Relaxed crystal structures

Tm2Al3 (Fdd2), relaxed in r2SCAN:
{"group": "Fdd2", "cell": {"a": 10.009, "b": 14.767, "c": 5.818}, "sites": [["Tm", "16b", 0.0758, 0.198, 0], ["Al", "8a", 0, 0, 0.1753], ["Al", "16b", 0.0719, 0.1197, 0.5032]]}

Mo2As3 (C2/m), relaxed in r2SCAN:
{"group": "C2/m", "cell": {"a": 13.416, "b": 3.273, "c": 9.668, "beta": 124.75}, "sites": [["Mo", "4i", 0.1493, 0, 0.3657], ["Mo", "4i", 0.2517, 0, 0.128], ["As", "4i", 0.0869, 0, 0.8151], ["As", "4i", 0.3709, 0, 0.4532], ["As", "4i", 0.3953, 0, 0.8709]]}

Nb2As3 (C2/m), relaxed in r2SCAN:
{"group": "C2/m", "cell": {"a": 13.907, "b": 3.379, "c": 10.076, "beta": 124.82}, "sites": [["Nb", "4i", 0.1424, 0, 0.3569], ["Nb", "4i", 0.2456, 0, 0.1289], ["As", "4i", 0.0931, 0, 0.8107], ["As", "4i", 0.362, 0, 0.4517], ["As", "4i", 0.3995, 0, 0.8728]]}

Co7Pd (Fm-3m), relaxed in r2SCAN:
{"group": "Fm-3m", "cell": {"a": 7.157}, "sites": [["Pd", "4a", 0, 0, 0], ["Co", "4b", 0.5, 0.5, 0.5], ["Co", "24d", 0, 0.25, 0.25]]}
